Relaxed crystal structures

Zr3Co (Cmcm), relaxed in LDA:
{"group": "Cmcm", "cell": {"a": 3.2, "b": 10.41, "c": 8.862}, "sites": [["Zr", "4c", 0, 0.4147, 0.25], ["Zr", "8f", 0, 0.1345, 0.0543], ["Co", "4c", 0, 0.7207, 0.25]]}

Sc3Co (Cmcm), relaxed in LDA:
{"group": "Cmcm", "cell": {"a": 3.342, "b": 10.715, "c": 8.319}, "sites": [["Sc", "4c", 0, 0.4254, 0.25], ["Sc", "8f", 0, 0.1396, 0.0687], ["Co", "4c", 0, 0.7524, 0.25]]}
